Relaxed point defects in Y2TiO5 (Pnma)

Each is one defect in a periodic cell, named by the atoms that it adds and removes. Nearby atoms may have rearranged, and its site needn't be the most stable one. Unless it was free, the lattice is the bulk crystal's, which may come from another functional.

One interstitial Br atom (BrO60Ti12Y24, charge -1), loosely relaxed in r2SCAN:
97
Lattice="10.3399 0 0 0 11.0615 0 0 0 11.2424" pbc="T T T"
O 2.509 8.296 0.398
O 2.303 0.904 0.479
O 2.303 4.626 0.479
Y 3.753 2.766 0.633
Y 3.758 6.462 0.625
Y 3.759 10.13 0.626
O 5.103 0.953 1.192
O 5.103 4.579 1.193
O 5.091 8.295 1.209
O 7.901 0.928 1.337
O 7.901 4.602 1.337
Ti 8.538 2.765 1.362
Ti 8.49 6.462 1.401
O 7.754 8.296 1.395
Ti 8.49 10.13 1.402
O 10.28 2.764 1.736
O 10.142 6.358 2.136
O 10.141 10.235 2.141
Y 1.195 0.934 2.538
Y 1.195 4.596 2.537
Y 1.189 8.297 2.539
O 2.549 2.765 2.578
O 2.504 6.457 2.577
O 2.504 10.135 2.577
O 7.575 6.442 3.048
O 7.574 10.15 3.048
Y 6.328 0.937 3.131
O 7.675 2.765 3.058
Y 6.329 4.593 3.131
Y 6.274 8.296 3.162
O 5.11 2.765 3.931
O 5.073 6.427 3.94
O 5.072 10.164 3.94
O 2.728 0.925 4.325
Ti 3.368 2.765 4.297
O 2.728 4.606 4.325
Ti 3.334 6.464 4.309
O 2.76 8.296 4.315
Ti 3.334 10.128 4.309
O 10.298 1.008 4.454
O 10.298 4.524 4.452
O 10.331 8.295 4.502
Y 8.98 6.429 4.901
Y 8.981 10.162 4.899
Y 8.945 2.766 4.991
O 7.511 0.92 5.128
O 7.51 4.611 5.128
O 7.547 8.296 5.114
O 2.863 2.766 6.115
O 2.804 6.46 6.133
O 2.803 10.131 6.133
Y 1.401 0.941 6.271
Y 1.4 4.59 6.27
Y 1.321 8.296 6.442
O 0.008 6.311 6.727
O 0.008 10.281 6.727
O 0.07 2.766 6.848
O 7.625 2.765 6.932
O 7.628 6.453 6.92
Ti 7.028 8.296 6.939
O 7.628 10.139 6.92
Ti 7.001 0.917 6.952
Ti 7.002 4.614 6.952
O 5.259 0.94 7.329
O 5.259 4.591 7.328
O 5.299 8.296 7.297
Y 3.994 2.765 8.125
Y 4.042 6.421 8.098
Y 4.041 10.17 8.097
O 2.681 0.936 8.203
O 2.681 4.594 8.202
O 2.896 8.296 8.207
O 0.379 8.295 8.547
O 7.829 0.915 8.665
Y 9.144 2.765 8.746
O 7.829 4.615 8.665
Y 9.178 6.469 8.701
O 7.853 8.296 8.691
Y 9.178 10.123 8.701
O 0.061 0.91 9.506
O 0.061 4.62 9.506
Ti 1.859 8.296 9.771
Ti 1.8 0.923 9.893
O 2.425 2.765 9.94
Ti 1.801 4.608 9.893
O 2.409 6.446 9.885
O 2.41 10.146 9.885
O 5.219 2.765 10.051
O 5.211 6.437 10.054
O 5.21 10.156 10.053
Y 6.576 0.923 10.62
Y 6.576 4.607 10.62
Y 6.559 8.297 10.628
O 8.013 2.765 10.773
O 7.919 6.418 10.801
O 7.918 10.175 10.801
Br 10.117 8.3 11.166

One interstitial Br atom (BrO60Ti12Y24, charge +1), relaxed in r2SCAN:
97
Lattice="10.3399 0 0 0 11.0615 0 0 0 11.2424" pbc="T T T"
O 2.302 0.89 0.476
O 2.333 4.606 0.478
O 2.579 8.24 0.454
Y 3.756 2.765 0.631
Y 3.815 10.145 0.647
Y 3.836 6.401 0.653
O 5.094 0.95 1.188
O 5.146 4.566 1.191
O 5.162 8.286 1.2
O 7.855 0.953 1.319
Ti 8.549 2.784 1.342
O 7.941 4.626 1.305
O 7.846 8.311 1.336
Ti 8.55 6.467 1.356
Ti 8.351 10.175 1.351
O 10.285 2.758 1.75
O 10.288 6.459 1.779
O 10.188 10.19 1.804
Y 1.233 0.959 2.526
Y 1.198 4.604 2.505
O 2.544 2.773 2.582
O 2.555 6.425 2.589
Y 1.276 8.233 2.559
O 2.481 10.123 2.575
O 7.698 2.777 3.04
O 7.697 6.459 3.048
Y 6.324 0.964 3.14
Y 6.382 4.61 3.122
Y 6.335 8.28 3.143
O 7.624 10.162 3.059
O 5.125 2.788 3.927
O 5.13 6.428 3.911
O 5.088 10.152 3.874
O 2.755 0.927 4.308
Ti 3.384 2.775 4.299
O 2.74 4.601 4.327
Ti 3.395 6.424 4.304
O 2.773 8.274 4.317
Ti 3.358 10.142 4.274
O 10.29 0.907 4.427
O 10.295 4.614 4.435
O 10.324 8.302 4.422
Y 8.954 2.772 4.967
Y 8.952 6.452 4.974
Y 8.938 10.145 4.981
O 7.508 0.931 5.122
O 7.523 4.617 5.127
O 7.53 8.3 5.14
O 2.833 2.758 6.109
O 2.847 6.443 6.116
O 2.823 10.134 6.096
Y 1.404 0.924 6.26
Y 1.4 4.602 6.264
Y 1.415 8.29 6.254
O 0.058 2.761 6.8
O 0.065 6.467 6.81
O 0.033 10.134 6.812
Ti 6.959 0.949 6.933
O 7.616 2.773 6.908
Ti 6.973 4.6 6.938
O 7.601 6.447 6.928
O 7.581 10.16 6.918
Ti 6.995 8.293 6.961
O 5.224 0.948 7.325
O 5.232 4.586 7.31
O 5.265 8.283 7.362
Y 3.975 2.765 8.112
Y 4.033 6.409 8.096
Y 4.021 10.156 8.092
O 2.659 0.916 8.187
O 2.657 4.597 8.194
O 2.731 8.274 8.174
O 7.8 0.95 8.648
Y 9.157 2.772 8.731
O 7.812 4.601 8.655
Y 9.123 6.414 8.71
O 7.873 8.312 8.66
Y 9.081 10.204 8.675
O 0.166 8.248 9.429
O 0.071 0.918 9.458
O 0.073 4.615 9.485
Ti 1.809 0.907 9.882
O 2.416 2.749 9.929
Ti 1.81 4.591 9.894
O 2.5 6.423 9.915
Ti 2.003 8.262 9.882
O 2.511 10.125 9.899
O 5.208 2.81 10.044
O 5.261 6.425 10.05
O 5.192 10.15 10.035
Y 6.515 0.975 10.584
Y 6.601 4.608 10.605
Y 6.54 8.294 10.589
O 8.023 2.767 10.758
O 8.053 6.486 10.762
O 7.775 10.198 10.779
Br 0.011 9.218 11.24

One interstitial Br atom (BrO60Ti12Y24, charge +3), loosely relaxed in r2SCAN:
97
Lattice="10.3399 0 0 0 11.0615 0 0 0 11.2424" pbc="T T T"
O 2.276 0.865 0.463
O 2.312 4.621 0.475
O 1.896 8.413 0.454
Y 3.723 2.767 0.642
Y 3.835 6.354 0.696
Y 3.811 10.185 0.687
O 7.758 0.848 1.234
O 5.041 0.958 1.181
O 5.125 4.597 1.173
O 4.949 8.267 1.151
Ti 8.529 2.772 1.332
O 7.957 4.623 1.314
O 7.688 8.383 1.334
Ti 8.511 6.476 1.375
Ti 8.328 10.178 1.538
O 10.255 2.734 1.744
O 10.228 6.489 1.833
O 10.164 10.113 1.839
Y 1.223 0.958 2.535
Y 1.152 4.611 2.503
O 2.51 2.778 2.57
O 2.533 6.443 2.567
O 2.463 10.115 2.588
Y 1.224 8.222 2.677
O 7.674 2.722 3.002
O 7.65 6.481 3.042
Y 6.376 4.598 3.127
Y 6.256 0.975 3.168
Y 6.258 8.266 3.175
O 7.599 10.169 3.178
O 5.066 10.15 3.836
O 5.098 2.807 3.904
O 5.107 6.404 3.883
O 2.753 0.939 4.303
Ti 3.359 2.79 4.29
O 2.697 4.604 4.303
Ti 3.377 6.406 4.296
O 2.769 8.269 4.338
Ti 3.347 10.15 4.279
O 10.283 0.898 4.423
O 10.275 4.617 4.44
O 10.269 8.303 4.471
Y 8.96 2.761 4.964
Y 8.932 6.444 4.975
Y 8.937 10.153 5.009
O 7.479 0.963 5.13
O 7.509 4.593 5.121
O 7.486 8.283 5.133
O 2.841 2.78 6.111
O 2.867 6.416 6.107
O 2.872 10.152 6.102
Y 1.426 8.279 6.227
Y 1.427 0.936 6.261
Y 1.387 4.612 6.271
O 0.071 2.757 6.795
O 0.069 6.481 6.819
O 0.097 10.132 6.759
Ti 6.981 0.965 6.943
O 7.656 2.769 6.94
Ti 6.994 4.586 6.944
O 7.602 6.435 6.933
O 7.593 10.167 6.893
Ti 7.009 8.286 6.956
O 5.254 4.571 7.326
O 5.253 0.97 7.365
O 5.29 8.286 7.396
Y 3.971 2.779 8.099
Y 4.084 6.4 8.061
O 2.755 8.274 8.071
Y 4.091 10.167 8.058
O 2.704 0.898 8.189
O 2.672 4.639 8.218
Y 9.145 10.216 8.538
O 7.896 8.328 8.649
O 7.822 0.92 8.681
Y 9.194 2.764 8.737
O 7.835 4.601 8.669
Y 9.128 6.415 8.702
O 0.128 0.885 9.398
O 0.194 8.326 9.438
O 0.094 4.637 9.484
Ti 2.039 8.255 9.73
Ti 1.845 0.895 9.86
O 2.398 2.75 9.922
Ti 1.821 4.597 9.895
O 2.676 10.068 9.898
O 2.594 6.5 9.965
O 5.213 2.797 10.058
O 5.306 6.433 10.051
O 5.427 10.167 10.092
Y 6.484 1.045 10.533
Y 6.617 4.617 10.598
Y 6.535 8.243 10.55
O 8.024 2.759 10.759
O 8.071 6.512 10.775
O 8.603 9.978 10.785
Br 0.006 9.22 11.237

One interstitial Br atom (BrO60Ti12Y24, atomic moments summing to 0.9 μB), loosely relaxed in r2SCAN:
97
Lattice="10.3399 0 0 0 11.0615 0 0 0 11.2424" pbc="T T T"
O 2.311 0.906 0.489
O 2.311 4.625 0.489
O 2.51 8.298 0.458
Y 3.75 2.764 0.641
Y 3.788 6.443 0.653
Y 3.789 10.151 0.654
O 5.105 0.951 1.201
O 5.103 4.58 1.2
O 5.131 8.297 1.208
O 7.895 0.934 1.335
O 7.895 4.595 1.337
Ti 8.541 2.765 1.362
Ti 8.489 6.432 1.388
O 7.844 8.296 1.357
Ti 8.493 10.158 1.386
O 10.28 2.765 1.754
O 10.193 6.397 1.982
O 10.198 10.194 1.97
Y 1.194 0.929 2.534
Y 1.194 4.602 2.535
Y 1.214 8.296 2.547
O 2.538 2.765 2.589
O 2.518 6.456 2.59
O 2.519 10.137 2.591
Y 6.336 0.936 3.136
O 7.677 2.764 3.058
Y 6.334 4.593 3.136
O 7.612 6.444 3.052
O 7.615 10.148 3.05
Y 6.313 8.297 3.151
O 5.11 2.765 3.93
O 5.088 6.443 3.929
O 5.089 10.15 3.929
O 2.734 0.924 4.331
Ti 3.369 2.765 4.302
O 2.734 4.607 4.331
Ti 3.351 6.454 4.308
O 2.737 8.297 4.337
Ti 3.352 10.139 4.309
O 10.289 0.967 4.451
O 10.288 4.562 4.453
O 10.315 8.297 4.478
Y 8.957 6.437 4.936
Y 8.956 10.156 4.937
Y 8.941 2.765 4.983
O 7.502 0.92 5.129
O 7.503 4.611 5.129
O 7.533 8.297 5.129
O 2.842 2.766 6.122
O 2.817 6.456 6.131
O 2.817 10.137 6.132
Y 1.398 0.932 6.273
Y 1.398 4.6 6.272
Y 1.376 8.296 6.336
O 0.06 2.766 6.833
O 0.023 6.38 6.756
O 0.024 10.213 6.754
Ti 6.973 0.932 6.945
O 7.615 2.766 6.921
Ti 6.973 4.599 6.945
O 7.604 6.445 6.922
O 7.603 10.147 6.923
Ti 7.004 8.296 6.951
O 5.234 0.946 7.328
O 5.234 4.585 7.33
O 5.275 8.297 7.331
Y 3.974 2.765 8.132
Y 4.033 6.419 8.107
Y 4.033 10.173 8.107
O 2.661 0.926 8.214
O 2.661 4.605 8.214
O 2.827 8.297 8.195
O 7.805 0.936 8.66
Y 9.144 2.766 8.746
O 7.807 4.596 8.659
Y 9.122 6.419 8.689
O 0.34 8.307 8.719
O 7.855 8.296 8.677
Y 9.122 10.175 8.689
O 0.057 0.903 9.503
O 0.057 4.629 9.503
Ti 1.942 8.298 9.849
Ti 1.796 0.923 9.906
O 2.402 2.766 9.946
Ti 1.796 4.609 9.906
O 2.447 6.453 9.919
O 2.449 10.141 9.92
O 5.205 2.764 10.057
O 5.212 6.444 10.057
O 5.216 10.148 10.058
Y 6.562 0.931 10.619
Y 6.561 4.598 10.62
Y 6.556 8.295 10.62
O 8.012 2.766 10.772
O 7.915 6.406 10.792
O 7.926 10.182 10.788
Br 10.095 8.273 10.985

One interstitial Br atom (BrO60Ti12Y24, charge +2, atomic moments summing to 0.9 μB), loosely relaxed in r2SCAN:
97
Lattice="10.3399 0 0 0 11.0615 0 0 0 11.2424" pbc="T T T"
Br 0.043 9.219 0.009
O 1.908 8.408 0.443
O 2.272 0.876 0.468
O 2.309 4.628 0.47
Y 3.724 2.77 0.637
Y 3.797 6.385 0.675
Y 3.78 10.175 0.666
O 4.961 8.276 1.15
O 5.048 0.943 1.173
O 5.102 4.617 1.168
O 7.818 0.846 1.255
Ti 8.532 2.765 1.341
O 7.933 4.615 1.311
Ti 8.504 6.477 1.378
O 7.742 8.351 1.353
Ti 8.424 10.167 1.59
O 10.26 2.746 1.75
O 10.215 6.484 1.865
O 10.037 10.234 2.434
Y 1.163 4.618 2.504
Y 1.217 0.959 2.56
O 2.524 2.789 2.57
O 2.517 6.472 2.57
O 2.468 10.114 2.578
Y 1.176 8.256 2.695
O 7.658 2.726 3.005
O 7.622 6.458 3.04
Y 6.352 4.595 3.12
O 7.483 10.154 3.137
Y 6.246 0.963 3.158
Y 6.243 8.263 3.164
O 5.092 2.802 3.904
O 5.082 6.411 3.898
O 5.041 10.139 3.892
O 2.746 0.938 4.311
Ti 3.356 2.79 4.291
O 2.694 4.615 4.305
Ti 3.35 6.43 4.306
Ti 3.323 10.139 4.306
O 10.271 4.597 4.42
O 2.72 8.28 4.365
O 10.307 1 4.478
O 10.276 8.244 4.535
Y 8.974 10.162 4.91
Y 8.955 2.772 4.966
Y 8.925 6.427 4.956
O 7.495 0.95 5.11
O 7.49 4.588 5.118
O 7.498 8.281 5.107
O 2.861 2.783 6.116
O 2.855 6.426 6.126
O 2.859 10.155 6.132
Y 1.427 0.948 6.281
Y 1.394 4.602 6.268
Y 1.384 8.274 6.318
O 0.083 10.185 6.696
O 0.077 2.78 6.815
O 0.047 6.381 6.763
Ti 7.007 0.94 6.933
O 7.658 2.757 6.936
Ti 6.997 4.585 6.945
O 7.609 6.437 6.927
Ti 7.031 8.298 6.932
O 7.64 10.155 6.868
O 5.277 0.963 7.348
O 5.26 4.575 7.327
O 5.312 8.298 7.341
Y 3.997 2.781 8.109
Y 4.1 6.409 8.071
O 2.868 8.285 8.1
Y 4.111 10.174 8.069
O 2.734 0.92 8.193
O 2.69 4.638 8.219
Y 9.187 10.177 8.535
O 7.835 0.894 8.677
Y 9.186 2.755 8.733
O 7.824 4.588 8.668
Y 9.135 6.416 8.679
O 7.882 8.326 8.665
O 0.312 8.205 8.82
O 0.142 0.89 9.361
O 0.089 4.624 9.48
Ti 1.937 8.268 9.655
Ti 1.851 0.896 9.857
O 2.42 2.758 9.926
Ti 1.818 4.605 9.887
O 2.625 10.094 9.875
O 2.527 6.511 9.951
O 5.238 2.776 10.066
O 5.296 6.446 10.06
O 5.413 10.158 10.094
Y 6.523 1.018 10.552
Y 6.618 4.615 10.603
Y 6.567 8.249 10.571
O 8.03 2.753 10.762
O 8.077 6.496 10.769
O 8.592 10 10.804
